Relaxed crystal structures

HfMo8Ga (R-3m), relaxed in r2SCAN:
{"group": "R-3m", "cell": {"a": 4.478, "c": 27.559}, "sites": [["Hf", "3a", 0, 0, 0], ["Ga", "3b", 0, 0, 0.5], ["Mo", "6c", 0, 0, 0.1057], ["Mo", "6c", 0, 0, 0.2019], ["Mo", "6c", 0, 0, 0.2969], ["Mo", "6c", 0, 0, 0.3992]]}

HfIr6Ga (Fm-3m), relaxed in r2SCAN:
{"group": "Fm-3m", "cell": {"a": 7.795}, "sites": [["Hf", "4a", 0, 0, 0], ["Ga", "4b", 0.5, 0.5, 0.5], ["Ir", "24d", 0, 0.25, 0.25]]}

HfMo8Ga (P4/m), no spin, relaxed in r2SCAN:
{"group": "P4/m", "cell": {"a": 7.06, "c": 3.207}, "sites": [["Hf", "1a", 0, 0, 0], ["Ga", "1d", 0.5, 0.5, 0.5], ["Mo", "4j", 0.1957, 0.3985, 0], ["Mo", "4k", 0.3104, 0.1122, 0.5]]}

HfMo3N4 (P-3m1), relaxed in PBE:
{"group": "P-3m1", "cell": {"a": 2.894, "c": 11.6}, "sites": [["Hf", "1a", 0, 0, 0], ["Mo", "2c", 0, 0, 0.2559], ["Mo", "1b", 0, 0, 0.5], ["N", "2d", "1/3", "2/3", 0.1402], ["N", "2d", "1/3", "2/3", 0.3741]]}

HfMo8Ga (P-1), no spin, relaxed in r2SCAN:
{"group": "P-1", "cell": {"a": 5.257, "b": 5.264, "c": 6.328, "alpha": 72.76, "beta": 107.27, "gamma": 94.9}, "sites": [["Hf", "1a", 0, 0, 0], ["Ga", "1b", 0, 0, 0.5], ["Mo", "2i", 0.4203, 0.198, 0.3072], ["Mo", "2i", 0.799, 0.4197, 0.5936], ["Mo", "2i", 0.2011, 0.5894, 0.8986], ["Mo", "2i", 0.5901, 0.7962, 0.2004]]}

HfTa4N3 (R-3m), relaxed in PBE:
{"group": "R-3m", "cell": {"a": 3.12, "c": 37.332}, "sites": [["Hf", "3a", 0, 0, 0], ["Ta", "6c", 0, 0, 0.2638], ["Ta", "6c", 0, 0, 0.134], ["N", "6c", 0, 0, 0.3692], ["N", "3b", 0, 0, 0.5]]}

HfTc4Ga (Cmmm), relaxed in r2SCAN:
{"group": "Cmmm", "cell": {"a": 10.002, "b": 4.259, "c": 4.246}, "sites": [["Hf", "2a", 0, 0, 0], ["Ga", "2c", 0.5, 0, 0.5], ["Tc", "4g", 0.3261, 0, 0], ["Tc", "4h", 0.1735, 0, 0.5]]}

HfTc7Ga (Fmm2), no spin, relaxed in r2SCAN:
{"group": "Fmm2", "cell": {"a": 4.329, "b": 9.479, "c": 12.999}, "sites": [["Hf", "4a", 0, 0, 0], ["Ga", "4a", 0, 0, 0.339], ["Tc", "4a", 0, 0, 0.6699], ["Tc", "8c", 0, 0.3291, 0.0041], ["Tc", "8c", 0, 0.3309, 0.333], ["Tc", "8c", 0, 0.3361, 0.6739]]}

HfMo8Ga (C2/m), no spin, relaxed in r2SCAN:
{"group": "C2/m", "cell": {"a": 9.546, "b": 4.481, "c": 7.762, "beta": 106.07}, "sites": [["Hf", "2a", 0, 0, 0], ["Ga", "2d", 0, 0.5, 0.5], ["Mo", "4i", 0.3088, 0, 0.1075], ["Mo", "4i", 0.6052, 0, 0.205], ["Mo", "4i", 0.8099, 0, 0.5998], ["Mo", "4i", 0.1077, 0, 0.6995]]}

Os2HfGa (Fm-3m), relaxed in r2SCAN:
{"group": "Fm-3m", "cell": {"a": 6.28}, "sites": [["Hf", "4a", 0, 0, 0], ["Ga", "4b", 0.5, 0.5, 0.5], ["Os", "8c", 0.25, 0.25, 0.25]]}
